Relaxed point defects in SrTh2La5Al8O24 (P-4m2)

Each is one defect in a periodic cell, named by the atoms that it adds and removes. Nearby atoms may have rearranged, and its site needn't be the most stable one. Unless it was free, the lattice is the bulk crystal's, which may come from another functional.

One O vacancy (Al16La10O47Sr2Th4), relaxed in r2SCAN:
79
Lattice="-7.5203 -7.5203 0 0 7.5203 7.6937 -15.0406 15.0406 15.3874" pbc="T T T"
O -1.918 -1.913 0.003
O -2.089 0.007 1.942
La -7.508 -3.76 3.806
O -5.658 -1.874 3.839
Th -7.527 -0.004 3.85
O -5.655 1.865 3.846
La -3.761 3.76 3.848
O -9.172 0 5.703
O -5.87 0.001 5.702
O -11.282 -1.673 5.796
Al -9.393 1.877 5.779
Al -5.649 1.875 5.775
O -7.52 2.103 5.756
O -5.386 3.76 5.807
O -2.141 3.76 5.818
Al -1.873 5.645 5.783
Sr -7.521 0.004 7.692
O -9.448 1.922 7.693
O -5.601 1.938 7.701
La -7.503 3.76 7.695
O -5.601 5.582 7.701
Sr -7.521 7.516 7.692
La -3.754 7.525 7.71
Al -13.171 1.873 9.607
Al -9.396 1.88 9.606
O -11.285 2.129 9.577
O -13.363 3.76 9.592
O -9.216 3.76 9.595
O -11.285 5.391 9.577
Al -9.396 5.641 9.606
Al -5.64 5.66 9.606
O -9.609 7.513 9.636
O -5.421 7.519 9.633
Al -9.383 9.391 9.607
O -7.511 5.827 9.675
O -7.518 9.17 9.686
La -15.039 3.76 11.516
O -13.176 5.656 11.54
O -9.384 5.658 11.54
O -9.382 9.379 11.539
La -11.276 7.516 11.571
O -16.692 7.52 13.397
O -13.39 7.52 13.396
O -15.04 9.622 13.442
O -7.52 12.938 13.449
Al -13.169 5.646 13.468
O -18.803 5.846 13.481
O -11.283 9.194 13.481
Al -16.913 9.395 13.477
Al -13.169 9.392 13.477
O -12.908 11.28 13.503
O -9.662 11.28 13.501
Al -13.169 13.169 13.477
Al -9.393 13.164 13.473
O -16.959 9.434 15.391
O -13.121 9.439 15.386
Th -18.808 11.28 15.4
La -15.041 11.28 15.365
Th -11.281 11.28 15.386
O -13.121 13.122 15.386
O -9.448 13.119 15.387
La -11.274 15.035 15.404
O -18.801 9.646 17.275
O -16.722 11.28 17.288
O -18.801 12.915 17.275
Al -16.903 13.17 17.301
Al -13.171 13.167 17.301
O -12.942 15.042 17.326
Al -13.16 16.901 17.3
O -15.038 13.391 17.38
O -15.031 16.734 17.368
La -18.815 11.28 19.219
O -16.903 13.182 19.233
Th -15.047 15.045 19.237
O -16.904 16.903 19.233
O -13.178 16.914 19.227
La -18.796 15.045 19.264
O -15.04 20.459 21.136
O -18.802 16.714 21.184
